Relaxed structures: Fd-3m SrPd2(111) on C2/m In2Ge2O7(110)

3 cells of SrPd2(111) on 3 of In2Ge2O7(110), with [10-1] along [1-10]; the film is strained by +4.2% and −2.1% in the plane and −0.6% along its normal. The learned potential PET-MAD placed the film on the substrate, for up to three pairs of terminations. DFT then relaxed up to 6 Å on each side of the interface, with the rest of the substrate held and the rest of the film rigid, and the same atoms of each slab alone.

The interface (24 Ge, 24 In, 84 O, 36 Pd and 18 Sr atoms), relaxed in r2SCAN+rVV10:
186
Lattice="-0.714 5.485 0 -14.8155 0 0 0 0 48" pbc="T T F"
O -14.989 2.613 6.784
O -10.051 2.613 6.784
O -5.112 2.613 6.784
O -11.846 0.142 7.043
O -6.907 0.142 7.043
O -1.969 0.142 7.043
In -13.558 3.894 7.565
In -8.619 3.894 7.565
In -3.681 3.894 7.565
Ge -11.021 1.515 7.764
Ge -6.083 1.515 7.764
Ge -1.144 1.515 7.764
O -12.19 2.593 8.589
O -7.251 2.593 8.589
O -2.313 2.593 8.589
O -14.847 0.961 9
O -9.908 0.961 9
O -4.97 0.961 9
O -14.202 4.074 9.537
O -9.264 4.074 9.537
O -4.325 4.074 9.537
Ge -15.125 5.358 10.288
Ge -10.187 5.358 10.288
Ge -5.248 5.358 10.288
In -12.749 2.867 10.66
In -7.81 2.867 10.66
In -2.872 2.867 10.66
O -11.592 4.682 11.087
O -6.653 4.682 11.087
O -1.715 4.682 11.087
O -13.474 0.969 11.287
O -8.535 0.969 11.287
O -3.597 0.969 11.287
O -11.312 2.071 12.171
O -6.374 2.071 12.171
O -1.435 2.071 12.171
O -13.949 3.906 12.156
O -9.011 3.906 12.156
O -4.072 3.906 12.156
In -12.019 0.142 12.698
In -7.081 0.142 12.698
In -2.142 0.142 12.698
Ge -10.341 3.225 13.074
Ge -5.402 3.225 13.074
Ge -0.464 3.225 13.074
O -11.312 4.422 13.916
O -6.374 4.422 13.916
O -1.435 4.422 13.916
O -14.488 2.309 14.307
O -9.55 2.309 14.307
O -4.611 2.309 14.307
O -12.726 0.197 14.697
O -7.787 0.197 14.697
O -2.849 0.197 14.697
Ge -13.697 1.394 15.54
Ge -8.759 1.394 15.54
Ge -3.82 1.394 15.54
In -12.019 4.477 15.916
In -7.081 4.477 15.916
In -2.142 4.477 15.916
O -12.726 2.547 16.442
O -7.787 2.547 16.442
O -2.849 2.547 16.442
O -10.089 0.713 16.458
O -5.151 0.713 16.458
O -0.212 0.713 16.458
O -12.521 0.009 17.406
O -7.582 0.009 17.406
O -2.644 0.009 17.406
O -10.598 3.659 17.422
O -5.66 3.659 17.422
O -0.721 3.659 17.422
In -11.305 1.73 17.948
In -6.367 1.73 17.948
In -1.428 1.73 17.948
Ge -14.565 4.813 18.324
Ge -9.627 4.813 18.324
Ge -4.688 4.813 18.324
O -14.823 0.525 19.167
O -9.884 0.525 19.167
O -4.946 0.525 19.167
O -13.774 3.897 19.557
O -8.836 3.897 19.557
O -3.897 3.897 19.557
O -12.012 1.784 19.947
O -7.073 1.784 19.947
O -2.135 1.784 19.947
Ge -12.983 2.982 20.79
Ge -8.045 2.982 20.79
Ge -3.106 2.982 20.79
In -10.591 0.58 21.166
In -5.652 0.58 21.166
In -0.714 0.58 21.166
O -14.313 2.301 21.708
O -9.375 2.301 21.708
O -4.437 2.301 21.708
O -12.012 4.135 21.692
O -7.073 4.135 21.692
O -2.135 4.135 21.692
O -1.953 1.558 22.654
O -14.811 5.282 22.67
O -9.878 5.324 22.686
O -11.77 1.545 22.794
O -6.861 1.513 22.768
O -4.875 5.237 22.786
In -5.621 3.29 23.124
In -0.727 3.35 23.143
In -10.577 3.374 23.148
Ge -13.214 0.985 23.623
Ge -3.221 0.936 23.701
Ge -8.296 1.017 23.672
O -14.213 2.215 24.389
O -9.219 2.311 24.436
O -4.357 2.045 24.452
O -1.814 3.196 24.916
O -6.448 3.455 25.008
O -12.845 0.129 25.117
O -7.832 0.12 25.138
O -2.261 0.343 25.091
O -11.292 3.872 25.051
Ge -7.353 4.602 25.913
Ge -2.49 4.369 25.995
Ge -12.229 5 26.035
In -0.504 1.818 26.212
In -5.226 2.3 26.407
In -10.168 2.757 26.469
O -10.42 0.707 26.724
O -5.631 0.212 26.831
O -3.805 3.784 26.958
O -1.189 4.984 26.975
O -8.277 3.672 27.116
O -12.872 3.972 27.274
Sr -8.452 0.293 28.192
Pd -6.628 2.765 28.613
Sr -4.779 5.266 28.649
Pd -1.113 0.897 28.671
Pd -11.35 3.799 28.72
Sr -14.71 3.934 28.742
Pd -4.71 2.801 30.627
Pd -14.351 0.964 30.849
Pd -6.832 1.015 30.757
Pd -2.121 2.031 30.758
Pd -9.86 4.483 30.796
Pd -2.488 4.72 30.771
Pd -12.488 5.399 30.794
Pd -12.192 2.645 30.881
Pd -7.244 3.801 30.912
Sr -9.541 1.8 31.98
Sr -4.349 0.102 32.284
Sr -14.721 3.711 32.336
Pd -12.779 1.229 33.049
Pd -3.206 3.147 32.974
Pd -8.333 5.022 33.014
Sr -1.199 0.724 33.498
Sr -6.407 2.551 33.512
Sr -11.502 4.314 33.498
Pd -8.622 0.722 35.212
Pd -11.214 1.634 35.209
Pd -3.804 1.635 35.21
Pd -13.799 2.55 35.212
Pd -8.98 3.463 35.21
Pd -1.575 3.463 35.209
Pd -4.16 4.378 35.212
Pd -14.157 5.292 35.21
Pd -6.751 5.291 35.209
Sr -1.218 0.722 36.895
Sr -6.394 2.551 36.895
Sr -11.571 4.379 36.895
Pd -4.448 0.145 37.447
Pd -9.624 1.974 37.447
Pd -14.801 3.802 37.447
Sr -12.853 1.386 37.941
Sr -3.214 3.215 37.941
Sr -8.391 5.043 37.941
Pd -10.271 0.449 39.661
Pd -2.834 0.476 39.669
Pd -5.443 1.389 39.691
Pd -8.01 2.304 39.669
Pd -0.632 2.278 39.661
Pd -10.62 3.217 39.691
Pd -13.187 4.133 39.669
Pd -5.809 4.106 39.661
Pd -0.981 5.046 39.691
Sr -12.838 1.379 41.268
Sr -3.199 3.207 41.268
Sr -8.376 5.035 41.268

The strained slab of Fd-3m SrPd2(111) alone (36 Pd and 18 Sr atoms), relaxed in r2SCAN+rVV10:
54
Lattice="-0.714 5.485 0 -14.8155 0 0 0 0 25.92" pbc="T T F"
Pd -1.129 0.632 6.63
Pd -6.306 2.462 6.63
Pd -11.483 4.288 6.631
Sr -9.504 1.813 6.882
Sr -14.679 3.642 6.881
Sr -5.038 5.473 6.881
Pd -11.783 0.061 8.755
Pd -6.956 0.949 8.755
Pd -14.346 0.965 8.758
Pd -2.144 1.889 8.755
Pd -12.133 2.778 8.756
Pd -4.707 2.793 8.758
Pd -7.32 3.718 8.756
Pd -9.883 4.622 8.758
Pd -2.494 4.606 8.755
Sr -4.374 0.057 10.378
Sr -9.549 1.886 10.379
Sr -14.727 3.715 10.378
Pd -12.778 1.304 10.983
Pd -3.139 3.132 10.983
Pd -8.316 4.96 10.983
Sr -1.188 0.716 11.492
Sr -6.363 2.544 11.492
Sr -11.541 4.372 11.491
Pd -8.6 0.728 13.204
Pd -11.191 1.641 13.201
Pd -3.781 1.641 13.203
Pd -13.776 2.556 13.204
Pd -8.958 3.47 13.203
Pd -1.553 3.469 13.201
Pd -4.137 4.385 13.204
Pd -14.134 5.298 13.203
Pd -6.729 5.297 13.201
Sr -1.195 0.729 14.887
Sr -6.372 2.557 14.887
Sr -11.548 4.385 14.887
Pd -4.425 0.152 15.44
Pd -9.602 1.98 15.44
Pd -14.778 3.808 15.44
Sr -12.831 1.392 15.933
Sr -3.192 3.221 15.933
Sr -8.368 5.049 15.933
Pd -10.249 0.455 17.654
Pd -2.812 0.482 17.662
Pd -5.421 1.395 17.683
Pd -7.988 2.311 17.662
Pd -0.61 2.284 17.654
Pd -10.597 3.224 17.683
Pd -13.165 4.139 17.662
Pd -5.786 4.112 17.654
Pd -0.958 5.052 17.683
Sr -12.816 1.385 19.261
Sr -3.177 3.213 19.261
Sr -8.354 5.042 19.261

The interface (24 Ge, 24 In, 84 O, 36 Pd and 18 Sr atoms), relaxed in r2SCAN+rVV10:
186
Lattice="-0.714 5.485 0 -14.8155 0 0 0 0 50.4" pbc="T T F"
O -14.989 2.613 7.654
O -10.051 2.613 7.654
O -5.112 2.613 7.654
O -11.846 0.142 7.913
O -6.907 0.142 7.913
O -1.969 0.142 7.913
In -13.558 3.894 8.435
In -8.619 3.894 8.435
In -3.681 3.894 8.435
Ge -11.021 1.515 8.635
Ge -6.083 1.515 8.635
Ge -1.144 1.515 8.635
O -12.19 2.593 9.46
O -7.251 2.593 9.46
O -2.313 2.593 9.46
O -14.847 0.961 9.87
O -9.908 0.961 9.87
O -4.97 0.961 9.87
O -14.202 4.074 10.407
O -9.264 4.074 10.407
O -4.325 4.074 10.407
Ge -15.125 5.358 11.158
Ge -10.187 5.358 11.158
Ge -5.248 5.358 11.158
In -12.749 2.867 11.53
In -7.81 2.867 11.53
In -2.872 2.867 11.53
O -11.592 4.682 11.958
O -6.653 4.682 11.958
O -1.715 4.682 11.958
O -13.474 0.969 12.158
O -8.535 0.969 12.158
O -3.597 0.969 12.158
O -11.312 2.071 13.042
O -6.374 2.071 13.042
O -1.435 2.071 13.042
O -13.949 3.906 13.027
O -9.011 3.906 13.027
O -4.072 3.906 13.027
In -12.019 0.142 13.568
In -7.081 0.142 13.568
In -2.142 0.142 13.568
Ge -10.341 3.225 13.944
Ge -5.402 3.225 13.944
Ge -0.464 3.225 13.944
O -11.312 4.422 14.787
O -6.374 4.422 14.787
O -1.435 4.422 14.787
O -14.488 2.309 15.177
O -9.55 2.309 15.177
O -4.611 2.309 15.177
O -12.726 0.197 15.568
O -7.787 0.197 15.568
O -2.849 0.197 15.568
Ge -13.697 1.394 16.41
Ge -8.759 1.394 16.41
Ge -3.82 1.394 16.41
In -12.019 4.477 16.786
In -7.081 4.477 16.786
In -2.142 4.477 16.786
O -10.089 0.713 17.328
O -5.151 0.713 17.328
O -0.212 0.713 17.328
O -12.726 2.547 17.313
O -7.787 2.547 17.313
O -2.849 2.547 17.313
O -12.521 0.009 18.277
O -7.582 0.009 18.277
O -2.644 0.009 18.277
O -10.598 3.659 18.292
O -5.66 3.659 18.292
O -0.721 3.659 18.292
In -11.305 1.73 18.818
In -6.367 1.73 18.818
In -1.428 1.73 18.818
Ge -14.565 4.813 19.194
Ge -9.627 4.813 19.194
Ge -4.688 4.813 19.194
O -14.823 0.525 20.037
O -9.884 0.525 20.037
O -4.946 0.525 20.037
O -13.774 3.897 20.427
O -8.836 3.897 20.427
O -3.897 3.897 20.427
O -12.012 1.784 20.818
O -7.073 1.784 20.818
O -2.135 1.784 20.818
Ge -12.983 2.982 21.661
Ge -8.045 2.982 21.661
Ge -3.106 2.982 21.661
In -10.591 0.58 22.036
In -5.652 0.58 22.036
In -0.714 0.58 22.036
O -14.313 2.301 22.578
O -9.375 2.301 22.578
O -4.437 2.301 22.578
O -12.012 4.135 22.563
O -7.073 4.135 22.563
O -2.135 4.135 22.563
O -9.862 5.237 23.439
O -14.72 5.277 23.355
O -11.808 1.635 23.556
O -4.89 5.239 23.603
O -6.787 1.47 23.658
O -1.844 1.495 23.771
In -10.606 3.351 24.047
In -0.671 3.37 23.977
In -5.592 3.295 24.077
Ge -13.174 0.922 24.41
Ge -8.236 0.879 24.418
Ge -3.252 0.845 24.633
O -9.174 2.152 25.182
O -14.127 2.123 25.293
O -4.225 2.113 25.344
O -13.004 5.325 25.469
O -0.865 4.34 25.828
O -8.728 5.353 25.85
O -6.46 3.418 25.969
O -3.517 5.334 26.059
O -11.156 3.475 26.178
Ge -7.528 4.514 26.796
Ge -12.216 4.691 26.852
Ge -2.034 5.059 26.957
In -9.786 2.154 27.161
In -14.893 2.836 27.171
In -5.052 2.191 27.425
O -6.016 0.156 27.844
O -10.784 0.491 27.85
O -0.881 1.041 27.83
O -8.43 3.461 27.942
O -13.32 3.935 28.002
O -1.873 3.756 28.121
Sr -2.37 2.065 29.71
Sr -12.145 0.008 29.91
Sr -7.215 4.338 29.883
Pd -4.504 0.307 31.824
Pd -14.536 1.151 31.774
Pd -7.148 1.222 31.827
Pd -9.732 2.086 31.756
Pd -12.332 2.95 31.793
Pd -4.888 3.042 31.799
Pd -14.917 3.867 31.799
Pd -10.084 4.845 31.779
Pd -2.678 4.818 31.792
Sr -2.311 2.084 33.335
Sr -11.943 0.253 33.382
Sr -7.51 3.924 33.368
Pd -5.544 1.52 34.012
Pd -10.717 3.325 33.988
Pd -1.075 5.156 33.998
Sr -8.771 0.913 34.513
Sr -13.946 2.729 34.52
Sr -4.3 4.566 34.523
Pd -13.6 0.001 36.205
Pd -6.19 0.002 36.207
Pd -1.369 0.917 36.208
Pd -11.366 1.83 36.207
Pd -3.961 1.83 36.205
Pd -6.545 2.745 36.208
Pd -9.137 3.658 36.205
Pd -1.727 3.659 36.207
Pd -11.722 4.574 36.208
Sr -8.789 0.929 37.9
Sr -13.965 2.757 37.9
Sr -4.326 4.586 37.9
Pd -12.013 0.34 38.42
Pd -2.374 2.168 38.42
Pd -7.551 3.997 38.42
Sr -5.606 1.589 39.024
Sr -10.782 3.417 39.024
Sr -1.143 5.245 39.024
Pd -10.437 0.685 40.621
Pd -3.02 0.688 40.621
Pd -13.01 1.586 40.627
Pd -8.197 2.516 40.621
Pd -0.798 2.513 40.621
Pd -3.371 3.415 40.627
Pd -13.373 4.344 40.621
Pd -5.974 4.342 40.621
Pd -8.547 5.243 40.627
Sr -5.65 1.662 42.513
Sr -10.827 3.49 42.513
Sr -1.188 5.318 42.513
Pd -8.844 1.018 42.746
Pd -14.021 2.847 42.746
Pd -4.382 4.675 42.746

The strained slab of Fd-3m SrPd2(111) alone (36 Pd and 18 Sr atoms), relaxed in r2SCAN+rVV10:
54
Lattice="-0.714 5.485 0 -14.8155 0 0 0 0 25.92" pbc="T T F"
Sr -11.938 0.236 6.65
Sr -7.477 3.902 6.649
Sr -2.3 2.068 6.65
Pd -4.536 0.233 8.238
Pd -9.712 2.063 8.238
Pd -14.889 3.89 8.239
Pd -7.135 1.148 8.265
Pd -14.522 1.161 8.261
Pd -12.312 2.974 8.265
Pd -4.884 2.989 8.261
Pd -10.06 4.818 8.261
Pd -2.673 4.803 8.265
Sr -11.945 0.242 9.993
Sr -2.307 2.067 9.993
Sr -7.485 3.893 9.991
Pd -5.532 1.479 10.476
Pd -10.708 3.308 10.476
Pd -1.069 5.136 10.476
Sr -8.76 0.897 11.034
Sr -13.938 2.729 11.033
Sr -4.301 4.554 11.032
Pd -1.354 0.901 12.723
Pd -11.351 1.814 12.721
Pd -3.946 1.814 12.72
Pd -6.531 2.73 12.723
Pd -9.123 3.642 12.72
Pd -1.713 3.643 12.721
Pd -11.707 4.558 12.723
Pd -14.299 5.471 12.72
Pd -6.889 5.471 12.721
Sr -8.774 0.913 14.415
Sr -13.951 2.742 14.415
Sr -4.312 4.57 14.415
Pd -11.999 0.324 14.934
Pd -2.36 2.152 14.934
Pd -7.536 3.981 14.934
Sr -5.591 1.573 15.539
Sr -10.768 3.401 15.539
Sr -1.128 5.229 15.539
Pd -10.422 0.669 17.136
Pd -3.006 0.672 17.136
Pd -12.995 1.571 17.142
Pd -8.182 2.5 17.136
Pd -0.783 2.497 17.136
Pd -3.356 3.399 17.142
Pd -13.359 4.328 17.136
Pd -5.96 4.326 17.136
Pd -8.533 5.227 17.142
Sr -5.636 1.646 19.028
Sr -10.812 3.474 19.028
Sr -1.173 5.302 19.028
Pd -8.83 1.003 19.261
Pd -14.006 2.831 19.261
Pd -4.367 4.659 19.261
